Relaxed structures: R32 Ni3S2(10-11) on Fm-3m ErSb(100)

9 cells of Ni3S2(10-11) on 8 of ErSb(100), with [01-1-1] along [001]; the film is strained by +1.9% and +1.0% in the plane and −1.3% along its normal. The learned potential PET-MAD placed the film on the substrate, for up to three pairs of terminations. DFT then relaxed up to 6 Å on each side of the interface, with the rest of the substrate held and the rest of the film rigid, and the same atoms of each slab alone.

The interface (32 Er, 81 Ni, 54 S and 32 Sb atoms), relaxed in r2SCAN+rVV10:
199
Lattice="8.6544 8.6544 0 -8.6544 8.6544 0 0 0 35.84" pbc="T T F"
Sb -0.003 0.008 7.006
Sb -4.331 4.335 7.006
Sb -0.003 4.335 7.006
Sb 4.324 4.335 7.006
Sb -4.331 8.663 7.006
Sb -0.003 8.663 7.006
Sb 4.324 8.663 7.006
Sb -0.003 12.99 7.006
Er -2.168 2.173 7.271
Er 2.159 2.173 7.271
Er -6.495 6.5 7.271
Er -2.168 6.5 7.271
Er 2.159 6.5 7.271
Er 6.487 6.5 7.271
Er -2.168 10.827 7.271
Er 2.159 10.827 7.271
Er -0.001 0.006 10.183
Er -4.328 4.333 10.183
Er -0.001 4.333 10.183
Er 4.326 4.333 10.183
Er -4.328 8.661 10.183
Er -0.001 8.661 10.183
Er 4.326 8.661 10.183
Er -0.001 12.988 10.183
Sb -2.166 2.171 10.268
Sb 2.162 2.171 10.268
Sb -6.493 6.498 10.268
Sb -2.166 6.498 10.268
Sb 2.162 6.498 10.268
Sb 6.489 6.498 10.268
Sb -2.166 10.825 10.268
Sb 2.162 10.825 10.268
Er -2.134 6.49 13.231
Sb -4.325 8.656 13.21
Sb -0.013 17.285 13.238
Er 2.135 2.141 13.278
Er -2.148 2.197 13.327
Sb -4.314 4.324 13.289
Sb 0.019 4.328 13.296
Er -6.462 6.48 13.27
Er 2.147 6.493 13.326
Sb 0.032 8.671 13.325
Sb 4.336 8.665 13.32
Er -2.144 10.792 13.289
Er 2.181 10.833 13.35
Sb -4.339 12.952 13.295
Er -2.157 15.126 13.278
Sb 0.02 12.975 13.351
Sb -2.182 6.538 16.163
Sb -6.376 6.539 16.325
Sb 6.422 6.454 16.268
Er -4.258 8.662 16.272
Sb -6.591 10.624 16.305
Sb -2.153 10.788 16.316
Er -0.066 17.199 16.302
Sb -2.038 2.232 16.386
Er -4.233 4.352 16.447
Sb 2.212 6.475 16.38
Er 4.362 8.709 16.382
Er -4.406 12.872 16.369
Er 0.022 4.436 16.476
Er 0.009 8.614 16.529
Sb 2.129 10.939 16.508
Er -0.068 13.079 16.515
Ni 3.333 10.038 18.601
Ni -1.787 3.585 18.709
Ni 1.081 6.538 18.733
Ni -4.988 6.641 18.662
Ni -1.912 9.673 18.7
Ni -7.445 9.657 18.771
Ni -1.837 15.307 18.783
S -1.017 5.728 18.885
S -4.001 8.693 18.922
S 7.717 8.742 18.866
S -0.934 11.707 18.947
S 4.72 11.72 18.91
Ni 1.26 12.176 18.856
S 1.979 3.078 19.018
S 4.722 5.828 18.962
S 1.699 8.644 18.971
S 1.748 14.319 19.016
Ni -4.651 12.472 19.087
Ni -2.519 7.243 19.732
Ni 6.045 10.101 19.731
Ni 0.383 4.336 19.815
Ni 3.259 7.311 19.792
Ni 0.32 10.115 19.839
Ni 0.417 15.929 19.779
Ni 3.305 13.041 19.901
Ni -2.427 13.067 19.891
Ni -5.353 10.213 19.953
S -1.125 8.705 20.734
Ni -0.346 0.827 20.845
S -1.084 2.93 20.783
S -3.963 5.874 20.776
S 1.778 5.859 20.803
Ni -0.358 6.558 20.847
S 4.673 8.742 20.825
S -6.837 8.756 20.789
S -1.054 14.547 20.806
Ni -3.187 3.694 20.879
Ni -6.118 6.591 20.882
Ni 5.428 6.614 20.887
Ni -3.214 9.427 20.88
Ni 2.531 9.461 20.891
S -3.838 11.566 20.923
S 1.856 11.56 20.912
Ni -0.276 12.375 20.921
Ni 2.506 3.76 21.027
Ni -1.69 3.682 22.808
Ni -4.576 6.569 22.814
Ni 1.173 6.58 22.816
Ni -1.691 9.444 22.801
Ni -7.48 9.453 22.813
Ni 4.071 9.455 22.826
Ni -4.562 12.341 22.849
Ni -1.695 15.239 22.816
S 1.888 2.921 22.916
S -0.985 5.824 22.858
S 4.783 5.825 22.871
S -3.863 8.689 22.883
S 1.896 8.693 22.888
S 7.679 8.716 22.863
S -0.969 11.591 22.879
S 4.801 11.596 22.873
Ni 1.193 12.354 22.855
S 1.903 14.484 22.872
Ni 0.465 4.378 23.838
Ni -2.42 7.263 23.838
Ni 3.35 7.263 23.838
Ni -5.305 10.148 23.838
Ni 0.465 10.148 23.838
Ni 6.235 10.148 23.838
Ni -2.42 13.033 23.838
Ni 3.35 13.033 23.838
Ni 0.465 15.917 23.838
Ni -0.256 0.799 24.85
S -0.966 2.934 24.79
Ni -3.141 3.684 24.85
Ni 2.628 3.684 24.85
S -3.851 5.819 24.79
S 1.919 5.819 24.79
Ni -6.026 6.569 24.85
Ni -0.256 6.569 24.85
Ni 5.513 6.569 24.85
S -6.736 8.704 24.79
S -0.966 8.704 24.79
S 4.804 8.704 24.79
Ni -3.141 9.453 24.85
Ni 2.628 9.453 24.85
S -3.851 11.588 24.79
S 1.919 11.588 24.79
Ni -0.256 12.338 24.85
S -0.966 14.473 24.79
Ni -1.588 3.683 26.749
Ni -4.473 6.568 26.749
Ni 1.296 6.567 26.749
Ni -7.358 9.452 26.749
Ni -1.588 9.452 26.749
Ni 4.181 9.452 26.749
Ni -4.473 12.337 26.749
Ni 1.296 12.337 26.749
Ni -1.588 15.222 26.749
S 1.971 2.958 26.833
S -0.914 5.843 26.833
S 4.856 5.843 26.833
S -3.799 8.728 26.833
S 1.971 8.728 26.833
S 7.741 8.728 26.833
S -0.914 11.613 26.833
S 4.856 11.613 26.833
S 1.971 14.498 26.833
Ni 0.502 4.414 27.841
Ni -2.383 7.299 27.841
Ni 3.387 7.299 27.841
Ni -5.268 10.184 27.841
Ni 0.502 10.184 27.841
Ni 6.272 10.184 27.841
Ni -2.383 13.068 27.841
Ni 3.387 13.068 27.841
Ni 0.502 15.953 27.841
Ni -0.143 0.972 28.682
Ni -3.028 3.857 28.682
Ni 2.742 3.857 28.682
Ni -5.913 6.741 28.682
Ni -0.143 6.741 28.682
Ni 5.627 6.741 28.682
Ni -3.028 9.626 28.682
Ni 2.742 9.626 28.682
Ni -0.143 12.511 28.682
S -0.993 2.986 28.801
S -3.878 5.871 28.801
S 1.892 5.871 28.801
S -6.763 8.755 28.801
S -0.993 8.755 28.801
S 4.776 8.755 28.801
S -3.878 11.64 28.801
S 1.892 11.64 28.801
S -0.993 14.525 28.801

The strained slab of R32 Ni3S2(10-11) alone (81 Ni and 54 S atoms), relaxed in r2SCAN+rVV10:
135
Lattice="8.6544 8.6544 0 -8.6544 8.6544 0 0 0 23.04" pbc="T T F"
S 1.965 2.982 6.542
S -0.92 5.867 6.542
S 4.85 5.867 6.542
S -3.804 8.752 6.542
S 1.965 8.752 6.542
S 7.735 8.752 6.542
S -0.92 11.636 6.542
S 4.85 11.636 6.542
S 1.965 14.521 6.542
Ni -1.768 3.845 6.672
Ni -4.652 6.73 6.672
Ni 1.117 6.73 6.672
Ni -7.537 9.614 6.672
Ni -1.767 9.614 6.672
Ni 4.002 9.614 6.672
Ni -4.652 12.499 6.672
Ni 1.117 12.499 6.673
Ni -1.768 15.384 6.672
Ni 0.47 4.4 7.517
Ni -2.415 7.285 7.517
Ni 3.355 7.285 7.517
Ni -5.3 10.17 7.517
Ni 0.47 10.169 7.517
Ni 6.24 10.17 7.517
Ni -2.415 13.055 7.517
Ni 3.355 13.055 7.517
Ni 0.47 15.94 7.517
S -0.989 2.947 8.516
S -3.874 5.832 8.516
S 1.896 5.832 8.516
S -6.758 8.717 8.516
S -0.989 8.717 8.516
S 4.781 8.717 8.516
S -3.874 11.601 8.516
S 1.896 11.601 8.516
S -0.989 14.486 8.516
Ni -0.317 0.799 8.606
Ni -3.202 3.684 8.606
Ni 2.568 3.684 8.606
Ni -6.087 6.569 8.606
Ni -0.317 6.569 8.606
Ni 5.453 6.569 8.606
Ni -3.202 9.454 8.606
Ni 2.568 9.453 8.606
Ni -0.317 12.338 8.606
Ni -1.654 3.681 10.505
Ni -4.539 6.566 10.505
Ni 1.231 6.566 10.505
Ni -7.423 9.451 10.505
Ni -1.654 9.451 10.505
Ni 4.116 9.451 10.505
Ni -4.539 12.336 10.505
Ni 1.231 12.336 10.505
Ni -1.654 15.221 10.505
S 1.941 2.928 10.565
S -0.944 5.813 10.565
S 4.826 5.813 10.565
S -3.829 8.698 10.565
S 1.941 8.698 10.565
S 7.711 8.698 10.565
S -0.944 11.583 10.565
S 4.826 11.583 10.565
S 1.941 14.468 10.565
Ni 0.504 4.374 11.523
Ni -2.381 7.259 11.523
Ni 3.389 7.258 11.523
Ni -5.265 10.143 11.523
Ni 0.504 10.143 11.523
Ni 6.274 10.143 11.523
Ni -2.38 13.028 11.523
Ni 3.389 13.028 11.523
Ni 0.504 15.913 11.523
Ni -0.217 0.795 12.534
S -0.927 2.93 12.475
Ni -3.102 3.679 12.534
Ni 2.668 3.679 12.534
S -3.811 5.815 12.475
S 1.958 5.814 12.475
Ni -5.987 6.564 12.534
Ni -0.217 6.564 12.534
Ni 5.553 6.564 12.534
S -6.696 8.699 12.475
S -0.926 8.699 12.475
S 4.843 8.699 12.475
Ni -3.102 9.449 12.534
Ni 2.668 9.449 12.534
S -3.811 11.584 12.475
S 1.958 11.584 12.475
Ni -0.217 12.334 12.534
S -0.926 14.469 12.475
Ni -1.549 3.678 14.433
Ni -4.434 6.563 14.433
Ni 1.336 6.563 14.433
Ni -7.319 9.448 14.433
Ni -1.549 9.448 14.433
Ni 4.221 9.448 14.433
Ni -4.434 12.333 14.433
Ni 1.336 12.333 14.433
Ni -1.549 15.218 14.433
S 2.01 2.954 14.518
S -0.874 5.839 14.518
S 4.895 5.839 14.518
S -3.759 8.724 14.518
S 2.01 8.724 14.518
S 7.78 8.724 14.518
S -0.874 11.608 14.518
S 4.895 11.608 14.518
S 2.01 14.493 14.518
Ni 0.541 4.41 15.525
Ni -2.344 7.294 15.525
Ni 3.426 7.294 15.525
Ni -5.228 10.179 15.525
Ni 0.541 10.179 15.525
Ni 6.311 10.179 15.525
Ni -2.344 13.064 15.525
Ni 3.426 13.064 15.525
Ni 0.541 15.949 15.525
Ni -0.104 0.967 16.367
Ni -2.988 3.852 16.367
Ni 2.781 3.852 16.367
Ni -5.873 6.737 16.367
Ni -0.104 6.737 16.367
Ni 5.666 6.737 16.367
Ni -2.988 9.622 16.367
Ni 2.781 9.622 16.367
Ni -0.104 12.507 16.367
S -0.954 2.981 16.486
S -3.839 5.866 16.486
S 1.931 5.866 16.486
S -6.723 8.751 16.486
S -0.954 8.751 16.486
S 4.816 8.751 16.486
S -3.839 11.636 16.486
S 1.931 11.636 16.486
S -0.954 14.521 16.486
